Relaxed structures from a DFT study of interstitial Mg at the Frank partial of interstitial type in Si (Fd-3m)

They can include metastable forms and reference structures, such as a clean host or a free molecule. Learned potentials proposed many of the starting structures, and made any amorphous part.

The defect in the dipole's cell (MgSi624, charge +1, net moment 1 μB), relaxed in r2SCAN:
625
Lattice="20.0514 -20.3168 -0.0005 20.2121 20.3168 -0.0013 0 0 15.3992" pbc="T T T"
Si 25.357 -12.394 0.021
Si 18.645 -9.756 0.019
Si 14.118 -9.146 0.003
Si 20.894 -9.012 0.04
Si 14.136 -6.758 0.042
Si 25.552 6.791 0.044
Si 18.8 9.021 0.039
Si 25.587 9.184 0.003
Si 21.049 9.77 0.018
Si 14.341 12.397 0.021
Si 25.371 -10.051 0.059
Si 27.656 -9.525 0.104
Si 27.652 -7.143 0.121
Si 20.915 -6.662 0.08
Si 29.919 -6.571 0.132
Si 23.194 -5.98 0.101
Si 16.368 -5.892 0.067
Si 23.227 -3.606 0.141
Si 16.379 -3.513 0.118
Si 11.801 -2.805 0.12
Si 18.655 -2.738 0.129
Si 21.022 2.747 0.13
Si 23.296 3.533 0.122
Si 16.447 3.606 0.141
Si 23.322 5.913 0.067
Si 16.493 5.981 0.1
Si 9.775 6.562 0.132
Si 18.771 6.67 0.079
Si 12.04 7.143 0.12
Si 12.039 9.524 0.103
Si 14.323 10.054 0.059
Si 29.94 -4.175 0.186
Si 25.514 -2.907 0.172
Si 18.701 -0.367 0.193
Si 20.973 0.376 0.195
Si 14.162 2.897 0.168
Si 27.808 2.93 0.202
Si 9.756 4.165 0.177
Si 25.479 -0.49 0.283
Si 14.173 0.477 0.28
Si 11.914 -0.292 0.425
Si 27.731 0.263 0.458
Si 8.303 -1.338 1.472
Si 31.396 1.349 1.462
Si 6.016 -1.136 1.597
Si 33.682 1.145 1.604
Si 35.854 -1.949 1.738
Si 33.743 -1.116 1.663
Si 5.957 1.125 1.655
Si 3.847 1.956 1.739
Si 37.829 1.984 1.741
Si 22.095 18.347 1.732
Si 19.76 -19.147 1.754
Si 17.562 -15.991 1.839
Si 6.393 -4.768 1.84
Si 8.509 -3.633 1.84
Si 31.179 3.645 1.837
Si 33.295 4.792 1.84
Si 22.137 16.006 1.834
Si 19.949 19.158 1.75
Si 24.117 -16.061 1.87
Si 19.757 -15.2 1.855
Si 26.441 -13.252 1.945
Si 13.072 -13.197 1.867
Si 19.752 -12.869 1.899
Si 15.258 -12.224 1.888
Si 21.987 -12.144 1.92
Si 15.267 -9.866 1.925
Si 10.81 -9.562 1.889
Si 17.497 -9.016 1.947
Si 10.863 -7.187 1.886
Si 33.336 -4.738 1.902
Si 35.63 -4.249 1.868
Si 6.362 4.739 1.898
Si 28.84 7.218 1.885
Si 22.198 9.032 1.946
Si 28.896 9.596 1.886
Si 24.426 9.888 1.924
Si 17.71 12.153 1.919
Si 24.439 12.246 1.886
Si 19.945 12.882 1.897
Si 26.622 13.222 1.865
Si 13.254 13.253 1.946
Si 19.943 15.213 1.854
Si 28.739 -10.442 2.032
Si 22.007 -9.809 1.962
Si 24.283 -9.186 1.986
Si 31.003 -7.498 2.044
Si 24.303 -6.823 2.023
Si 17.514 -6.654 1.988
Si 26.584 -6.209 2.049
Si 12.979 -6.021 1.97
Si 19.776 -5.884 2.008
Si 12.969 -3.587 2.035
Si 19.912 5.894 2.008
Si 26.715 6.071 1.975
Si 13.106 6.209 2.048
Si 22.174 6.67 1.989
Si 15.386 6.827 2.022
Si 8.693 7.496 2.042
Si 15.411 9.19 1.986
Si 17.686 9.818 1.961
Si 10.955 10.44 2.032
Si 26.616 -3.802 2.087
Si 19.804 -3.521 2.05
Si 28.896 -3.162 2.138
Si 22.091 -2.794 2.07
Si 15.226 -2.731 2.05
Si 22.109 -0.418 2.126
Si 17.565 0.424 2.126
Si 24.43 2.734 2.058
Si 17.589 2.8 2.068
Si 10.79 3.158 2.136
Si 19.875 3.531 2.051
Si 26.662 3.643 2.125
Si 13.068 3.802 2.083
Si 15.301 -0.337 2.178
Si 24.372 0.341 2.187
Si 28.815 -0.723 2.443
Si 10.878 0.721 2.424
Si 8.829 -0.068 3.334
Si 30.867 0.08 3.329
Si 5.042 -1.929 3.544
Si 32.535 -1.589 3.576
Si 2.887 -1.16 3.647
Si 36.81 1.171 3.646
Si 7.157 1.596 3.575
Si 34.654 1.944 3.551
Si 20.768 -18.342 3.682
Si 36.848 -1.142 3.663
Si 2.852 1.153 3.665
Si 18.934 18.353 3.678
Si 20.831 -15.999 3.776
Si 23.048 -15.262 3.798
Si 16.46 -15.223 3.766
Si 16.424 -12.901 3.809
Si 23.077 -12.949 3.842
Si 18.639 -12.097 3.827
Si 11.953 -10.224 3.816
Si 9.713 -6.537 3.801
Si 5.189 -4.218 3.756
Si 9.732 -4.148 3.788
Si 32.247 -3.876 3.819
Si 7.444 3.881 3.82
Si 29.957 4.171 3.788
Si 34.501 4.235 3.755
Si 29.987 6.561 3.799
Si 32.116 7.729 3.796
Si 27.747 10.248 3.814
Si 21.057 12.111 3.826
Si 27.794 12.613 3.794
Si 23.27 12.919 3.807
Si 16.619 12.957 3.841
Si 23.233 15.241 3.765
Si 16.649 15.271 3.797
Si 18.865 16.011 3.773
Si 25.357 -12.393 3.871
Si 25.371 -10.05 3.909
Si 18.644 -9.757 3.869
Si 14.112 -9.157 3.853
Si 20.894 -9.011 3.89
Si 14.132 -6.765 3.892
Si 20.917 -6.661 3.929
Si 16.366 -5.896 3.917
Si 23.324 5.912 3.917
Si 18.771 6.67 3.929
Si 25.555 6.795 3.899
Si 18.8 9.021 3.889
Si 25.584 9.186 3.854
Si 21.049 9.77 3.868
Si 14.323 10.055 3.909
Si 14.34 12.398 3.871
Si 27.656 -9.523 3.953
Si 27.652 -7.141 3.97
Si 29.916 -6.561 3.981
Si 23.196 -5.975 3.95
Si 29.936 -4.164 4.028
Si 23.236 -3.6 3.991
Si 16.378 -3.516 3.968
Si 25.522 -2.893 4.02
Si 11.8 -2.807 3.97
Si 18.655 -2.739 3.979
Si 18.702 -0.367 4.043
Si 20.976 0.376 4.044
Si 21.022 2.748 3.981
Si 27.899 2.817 3.992
Si 14.161 2.896 4.018
Si 23.295 3.532 3.978
Si 16.446 3.606 3.99
Si 9.756 4.165 4.027
Si 16.493 5.981 3.95
Si 9.776 6.562 3.982
Si 12.04 7.143 3.97
Si 12.039 9.524 3.953
Si 25.509 -0.473 4.134
Si 14.172 0.476 4.13
Si 11.913 -0.293 4.275
Si 27.765 0.301 4.281
Si 8.305 -1.338 5.322
Si 31.391 1.356 5.319
Si 6.017 -1.136 5.447
Si 33.739 -1.114 5.504
Si 5.958 1.125 5.505
Si 33.677 1.148 5.451
Si 19.75 -19.147 5.599
Si 35.848 -1.947 5.587
Si 3.85 1.956 5.589
Si 37.815 1.983 5.581
Si 22.093 18.348 5.58
Si 19.946 19.159 5.598
Si 24.118 -16.061 5.719
Si 17.555 -15.992 5.686
Si 19.752 -15.202 5.704
Si 13.073 -13.201 5.717
Si 19.75 -12.871 5.748
Si 15.257 -12.225 5.738
Si 10.808 -9.568 5.741
Si 10.86 -7.191 5.737
Si 6.393 -4.769 5.69
Si 33.334 -4.733 5.746
Si 35.629 -4.247 5.717
Si 8.509 -3.633 5.69
Si 31.183 3.651 5.688
Si 6.362 4.74 5.748
Si 33.298 4.789 5.689
Si 28.835 7.213 5.734
Si 28.892 9.592 5.739
Si 24.438 12.248 5.736
Si 19.944 12.883 5.746
Si 26.623 13.221 5.715
Si 19.942 15.214 5.703
Si 22.136 16.007 5.684
Si 26.441 -13.252 5.795
Si 21.986 -12.145 5.769
Si 15.267 -9.868 5.775
Si 22.007 -9.81 5.811
Si 24.283 -9.185 5.836
Si 17.497 -9.016 5.797
Si 17.514 -6.655 5.838
Si 12.977 -6.025 5.821
Si 26.718 6.048 5.821
Si 22.174 6.67 5.838
Si 22.198 9.032 5.796
Si 15.411 9.19 5.835
Si 17.686 9.819 5.811
Si 24.426 9.891 5.775
Si 17.71 12.154 5.768
Si 13.253 13.257 5.794
Si 28.74 -10.441 5.881
Si 31.002 -7.495 5.89
Si 24.303 -6.822 5.871
Si 26.584 -6.206 5.897
Si 19.777 -5.883 5.857
Si 26.619 -3.799 5.932
Si 12.967 -3.59 5.885
Si 19.806 -3.52 5.899
Si 22.093 -2.791 5.918
Si 15.225 -2.733 5.9
Si 24.459 2.743 5.901
Si 17.587 2.799 5.918
Si 19.872 3.531 5.9
Si 26.713 3.611 5.89
Si 13.068 3.802 5.933
Si 19.912 5.894 5.857
Si 13.106 6.208 5.898
Si 15.386 6.827 5.872
Si 8.693 7.497 5.892
Si 10.955 10.443 5.881
Si 28.897 -3.154 5.984
Si 22.116 -0.415 5.975
Si 15.3 -0.339 6.027
Si 24.381 0.348 6.029
Si 17.564 0.423 5.975
Si 10.79 3.158 5.986
Si 28.811 -0.715 6.275
Si 10.878 0.721 6.274
Si 8.829 -0.068 7.185
Si 30.863 0.076 7.176
Si 5.041 -1.928 7.393
Si 32.535 -1.589 7.421
Si 7.157 1.596 7.425
Si 34.657 1.945 7.396
Si 20.764 -18.342 7.527
Si 2.886 -1.159 7.495
Si 36.849 -1.142 7.509
Si 2.849 1.154 7.512
Si 36.811 1.171 7.495
Si 18.935 18.353 7.527
Si 20.83 -16 7.623
Si 23.047 -15.262 7.646
Si 16.46 -15.223 7.617
Si 5.188 -4.217 7.605
Si 9.732 -4.148 7.638
Si 29.955 4.173 7.634
Si 34.502 4.234 7.605
Si 29.986 6.562 7.65
Si 32.116 7.729 7.645
Si 27.793 12.613 7.645
Si 23.232 15.241 7.615
Si 16.649 15.271 7.644
Si 18.865 16.011 7.623
Si 16.424 -12.901 7.658
Si 23.076 -12.949 7.691
Si 25.356 -12.394 7.72
Si 18.639 -12.097 7.676
Si 11.954 -10.224 7.668
Si 18.644 -9.757 7.718
Si 14.112 -9.157 7.703
Si 20.894 -9.011 7.739
Si 14.132 -6.765 7.743
Si 9.713 -6.537 7.653
Si 32.249 -3.875 7.667
Si 7.444 3.882 7.669
Si 25.556 6.793 7.736
Si 18.8 9.021 7.738
Si 25.585 9.184 7.702
Si 21.048 9.77 7.717
Si 27.747 10.248 7.666
Si 21.056 12.111 7.675
Si 14.34 12.398 7.718
Si 23.269 12.92 7.657
Si 16.619 12.957 7.69
Si 25.371 -10.051 7.758
Si 27.656 -9.523 7.802
Si 27.652 -7.141 7.817
Si 20.917 -6.661 7.778
Si 29.917 -6.562 7.829
Si 23.196 -5.975 7.799
Si 16.366 -5.896 7.767
Si 23.236 -3.6 7.839
Si 16.378 -3.516 7.818
Si 11.8 -2.808 7.82
Si 18.654 -2.739 7.828
Si 21.023 2.748 7.827
Si 27.896 2.818 7.81
Si 23.298 3.531 7.813
Si 16.445 3.606 7.84
Si 23.324 5.912 7.767
Si 16.492 5.981 7.8
Si 9.776 6.562 7.832
Si 18.771 6.67 7.778
Si 12.04 7.143 7.819
Si 12.039 9.524 7.801
Si 14.323 10.055 7.758
Si 29.938 -4.166 7.869
Si 25.522 -2.893 7.864
Si 18.701 -0.367 7.891
Si 20.974 0.376 7.889
Si 14.161 2.896 7.868
Si 9.756 4.165 7.877
Si 25.51 -0.474 7.978
Si 14.172 0.476 7.98
Si 11.913 -0.293 8.125
Si 27.767 0.302 8.12
Si 8.303 -1.338 9.172
Si 31.392 1.354 9.16
Si 6.016 -1.136 9.296
Si 33.744 -1.116 9.347
Si 33.679 1.145 9.295
Si 19.756 -19.147 9.448
Si 35.853 -1.949 9.434
Si 5.956 1.125 9.354
Si 3.847 1.956 9.437
Si 37.823 1.984 9.426
Si 22.094 18.348 9.43
Si 19.948 19.158 9.446
Si 17.56 -15.991 9.533
Si 6.392 -4.768 9.539
Si 8.509 -3.633 9.54
Si 31.18 3.648 9.534
Si 33.296 4.791 9.539
Si 22.137 16.006 9.534
Si 24.117 -16.061 9.568
Si 19.756 -15.201 9.553
Si 26.441 -13.252 9.644
Si 13.072 -13.198 9.567
Si 19.751 -12.87 9.597
Si 15.258 -12.225 9.587
Si 21.987 -12.144 9.619
Si 15.267 -9.867 9.625
Si 10.81 -9.563 9.592
Si 17.497 -9.016 9.646
Si 10.862 -7.188 9.588
Si 33.336 -4.736 9.592
Si 35.631 -4.248 9.567
Si 6.361 4.739 9.598
Si 28.839 7.218 9.584
Si 22.198 9.032 9.646
Si 28.895 9.595 9.592
Si 24.426 9.89 9.624
Si 17.71 12.153 9.617
Si 24.438 12.247 9.586
Si 19.944 12.882 9.596
Si 26.622 13.223 9.565
Si 13.254 13.255 9.643
Si 19.943 15.214 9.552
Si 28.739 -10.442 9.73
Si 22.007 -9.81 9.66
Si 24.283 -9.186 9.685
Si 31.003 -7.498 9.736
Si 24.303 -6.823 9.72
Si 17.513 -6.655 9.688
Si 26.584 -6.209 9.745
Si 12.979 -6.021 9.671
Si 19.775 -5.885 9.706
Si 12.968 -3.588 9.735
Si 19.803 -3.522 9.748
Si 15.226 -2.731 9.75
Si 24.436 2.736 9.747
Si 19.874 3.531 9.748
Si 26.674 3.636 9.673
Si 19.912 5.894 9.707
Si 26.716 6.067 9.667
Si 13.106 6.209 9.747
Si 22.173 6.67 9.687
Si 15.386 6.827 9.721
Si 8.693 7.496 9.741
Si 15.411 9.19 9.684
Si 17.686 9.818 9.66
Si 10.955 10.44 9.73
Si 26.617 -3.801 9.778
Si 28.899 -3.167 9.828
Si 22.09 -2.795 9.765
Si 22.106 -0.419 9.822
Si 17.565 0.424 9.824
Si 17.588 2.799 9.767
Si 10.79 3.158 9.836
Si 13.068 3.802 9.783
Si 15.301 -0.337 9.877
Si 24.368 0.341 9.867
Si 28.823 -0.725 10.11
Si 10.877 0.721 10.124
Si 8.828 -0.068 11.034
Si 30.88 0.064 11.011
Si 5.04 -1.928 11.244
Si 34.674 1.951 11.228
Si 32.55 -1.599 11.268
Si 2.886 -1.159 11.346
Si 36.826 1.171 11.341
Si 7.155 1.596 11.274
Si 20.765 -18.342 11.378
Si 36.853 -1.143 11.356
Si 2.85 1.154 11.362
Si 34.512 4.238 11.446
Si 18.939 18.353 11.376
Si 20.831 -16 11.474
Si 23.048 -15.262 11.496
Si 16.47 -15.22 11.466
Si 16.427 -12.899 11.507
Si 23.076 -12.949 11.541
Si 18.641 -12.097 11.525
Si 11.959 -10.213 11.519
Si 9.713 -6.534 11.502
Si 5.189 -4.218 11.455
Si 9.733 -4.146 11.487
Si 32.255 -3.884 11.518
Si 7.444 3.881 11.519
Si 29.954 4.198 11.476
Si 29.993 6.585 11.505
Si 32.121 7.744 11.494
Si 27.746 10.254 11.514
Si 21.057 12.111 11.525
Si 27.795 12.617 11.494
Si 23.27 12.919 11.507
Si 16.619 12.956 11.54
Si 23.233 15.24 11.465
Si 16.651 15.269 11.493
Si 18.867 16.01 11.473
Si 25.356 -12.394 11.57
Si 25.37 -10.051 11.608
Si 18.644 -9.757 11.567
Si 14.116 -9.149 11.553
Si 20.893 -9.013 11.588
Si 14.135 -6.76 11.593
Si 20.913 -6.664 11.628
Si 23.192 -5.983 11.648
Si 16.368 -5.893 11.617
Si 27.823 2.884 11.611
Si 23.322 5.912 11.616
Si 16.493 5.981 11.649
Si 18.771 6.67 11.628
Si 25.552 6.793 11.587
Si 18.8 9.021 11.588
Si 25.587 9.186 11.551
Si 21.049 9.77 11.567
Si 14.323 10.053 11.607
Si 14.341 12.396 11.567
Si 27.656 -9.525 11.652
Si 27.652 -7.143 11.666
Si 29.919 -6.573 11.677
Si 29.944 -4.178 11.709
Si 23.224 -3.61 11.688
Si 16.379 -3.514 11.668
Si 25.51 -2.914 11.713
Si 11.801 -2.805 11.669
Si 18.655 -2.738 11.678
Si 18.701 -0.367 11.742
Si 20.973 0.376 11.74
Si 21.022 2.747 11.677
Si 14.162 2.897 11.717
Si 23.295 3.533 11.665
Si 16.447 3.606 11.69
Si 9.756 4.165 11.726
Si 9.775 6.561 11.682
Si 12.04 7.142 11.669
Si 12.039 9.523 11.652
Si 25.454 -0.5 11.831
Si 14.173 0.477 11.83
Si 27.708 0.228 11.931
Si 11.914 -0.291 11.974
Si 8.303 -1.338 13.022
Si 31.531 1.329 12.98
Si 6.016 -1.136 13.146
Si 33.755 -1.131 13.196
Si 5.956 1.125 13.205
Si 33.8 1.135 13.167
Si 19.756 -19.147 13.299
Si 35.868 -1.955 13.286
Si 3.847 1.956 13.288
Si 37.822 1.984 13.28
Si 22.094 18.348 13.28
Si 19.947 19.159 13.298
Si 24.117 -16.061 13.419
Si 17.561 -15.991 13.386
Si 19.757 -15.201 13.404
Si 13.08 -13.175 13.416
Si 19.751 -12.87 13.447
Si 15.267 -12.217 13.437
Si 10.81 -9.556 13.44
Si 10.864 -7.183 13.436
Si 6.393 -4.768 13.389
Si 33.34 -4.744 13.443
Si 35.634 -4.253 13.417
Si 8.51 -3.633 13.389
Si 31.23 3.683 13.368
Si 6.362 4.739 13.447
Si 33.342 4.816 13.392
Si 28.831 7.234 13.43
Si 28.895 9.605 13.438
Si 24.439 12.246 13.436
Si 19.945 12.882 13.446
Si 26.623 13.222 13.415
Si 19.943 15.213 13.402
Si 22.137 16.006 13.384
Si 26.441 -13.252 13.494
Si 21.986 -12.146 13.469
Si 15.272 -9.86 13.475
Si 22.006 -9.811 13.511
Si 24.282 -9.189 13.535
Si 17.5 -9.013 13.496
Si 17.515 -6.652 13.538
Si 12.979 -6.018 13.52
Si 26.711 6.072 13.517
Si 22.173 6.67 13.537
Si 22.198 9.032 13.495
Si 15.411 9.19 13.535
Si 17.686 9.818 13.51
Si 24.427 9.888 13.474
Si 17.71 12.153 13.468
Si 13.256 13.249 13.492
Si 28.739 -10.442 13.581
Si 31.004 -7.499 13.589
Si 24.299 -6.827 13.571
Si 26.581 -6.218 13.597
Si 19.776 -5.883 13.557
Si 26.602 -3.812 13.634
Si 12.969 -3.585 13.584
Si 19.803 -3.521 13.599
Si 22.089 -2.795 13.618
Si 15.227 -2.73 13.6
Si 24.435 2.738 13.6
Si 17.589 2.8 13.618
Si 19.875 3.531 13.599
Si 26.663 3.65 13.584
Si 13.068 3.802 13.633
Si 19.912 5.894 13.557
Si 13.106 6.209 13.597
Si 15.386 6.827 13.571
Si 8.693 7.496 13.591
Si 10.955 10.439 13.581
Si 28.893 -3.224 13.678
Si 22.102 -0.419 13.675
Si 15.301 -0.336 13.727
Si 24.363 0.343 13.734
Si 17.565 0.424 13.675
Mg 29.118 1.888 13.678
Si 10.79 3.158 13.686
Si 28.797 -0.8 14.021
Si 10.878 0.721 13.974
Si 8.829 -0.068 14.884
Si 30.905 0.051 14.861
Si 5.041 -1.928 15.093
Si 32.574 -1.617 15.121
Si 7.156 1.596 15.124
Si 34.691 1.956 15.13
Si 20.765 -18.342 15.229
Si 2.886 -1.159 15.196
Si 36.853 -1.144 15.214
Si 2.85 1.154 15.212
Si 36.838 1.17 15.203
Si 18.939 18.352 15.229
Si 20.831 -16 15.325
Si 23.048 -15.262 15.347
Si 16.473 -15.218 15.318
Si 5.189 -4.218 15.305
Si 9.734 -4.146 15.337
Si 29.96 4.223 15.347
Si 34.515 4.243 15.316
Si 29.998 6.604 15.338
Si 32.126 7.753 15.345
Si 27.795 12.615 15.344
Si 23.233 15.24 15.314
Si 16.651 15.269 15.347
Si 18.867 16.01 15.323
Si 16.428 -12.897 15.36
Si 23.076 -12.949 15.391
Si 18.642 -12.096 15.377
Si 11.962 -10.207 15.364
Si 9.713 -6.534 15.351
Si 32.253 -3.896 15.366
Si 7.444 3.881 15.369
Si 27.746 10.252 15.365
Si 21.057 12.111 15.375
Si 23.27 12.918 15.356
Si 16.62 12.955 15.391
